Relaxed point defects in Cd3TeS2 (Fdd2)

Each is one defect in a periodic cell, named by the atoms that it adds and removes. Nearby atoms may have rearranged, and its site needn't be the most stable one. Unless it was free, the lattice is the bulk crystal's, which may come from another functional.

One Cd vacancy (Cd35S24Te12), relaxed in r2SCAN+rVV10:
71
Lattice="0 0 -12.1144 12.8681 0 18.1716 0 -12.8701 -18.1716" pbc="T T T"
S 0.055 -12.716 -22.685
Te 2.144 -10.926 -19.563
Cd 4.535 -10.836 -18.059
S 8.637 -12.807 -16.566
Te 4.235 -8.468 -16.593
Te 0.009 -4.374 -16.626
S 4.322 -12.851 -16.542
Cd 2.223 -12.561 -15.078
Cd 2.005 -8.647 -14.894
Cd 2.256 -4.391 -14.945
Te 6.409 -10.825 -13.485
S 1.998 -10.687 -13.471
S 2.086 -6.479 -13.49
Cd 4.243 -6.662 -12.121
Cd 3.989 -10.854 -12
Cd 8.78 -10.81 -12.036
Cd 0.159 -2.155 -11.932
S 4.301 -8.694 -10.56
Te 4.303 -4.377 -10.508
S 0.051 -0.001 -10.48
S 8.658 -12.764 -10.389
Te 8.647 -8.507 -10.434
Cd 6.426 -12.615 -9.073
Cd 2.404 -8.648 -8.957
Cd 1.975 -4.442 -8.989
Cd 6.285 -8.529 -8.923
S 2.021 -6.567 -7.588
S 6.571 -10.634 -7.461
S 6.372 -6.413 -7.487
Te 2.166 -2.08 -7.519
Te 11.289 -10.447 -6.837
Cd 8.506 -6.588 -6.066
Cd 4.178 -6.224 -6.147
Cd 8.592 -10.648 -5.854
Cd 4.435 -2.107 -5.871
Te 12.622 -8.928 -4.863
S 4.23 -4.271 -4.486
S 8.481 -8.539 -4.424
Te 8.56 -4.314 -4.425
S 4.297 -0.017 -4.409
Cd 10.87 -12.631 -3.111
Cd 2.057 -0.312 -3.112
Cd 6.498 -8.46 -2.858
Cd 10.542 -8.533 -2.94
Cd 6.218 -4.455 -2.917
Cd 10.858 -4.339 -2.81
S 10.761 -10.637 -1.467
S 10.719 -6.479 -1.437
S 2.134 -2.246 -1.423
Te 6.428 -2.06 -1.447
S 6.419 -6.434 -1.347
Cd 12.83 -6.72 0.018
Cd 8.587 -6.232 0.015
Cd 4.124 -2 0.123
Cd 12.692 -10.741 0.2
Cd 8.697 -2.051 0.192
S 8.567 -4.206 1.579
S 12.848 -8.657 1.657
Cd 6.487 -0.186 2.994
Cd 10.581 -4.326 3.117
Cd 6.6 -4.289 3.221
Cd 10.916 -8.437 3.313
S 6.451 -2.159 4.644
S 10.644 -6.321 4.666
Te 10.724 -1.989 4.655
Cd 12.774 -6.312 6.065
Cd 8.42 -1.925 6.221
S 12.823 -4.311 7.655
Cd 10.814 -0.5 8.927
S 10.747 -2.19 10.743
Cd 12.781 -1.892 12.297
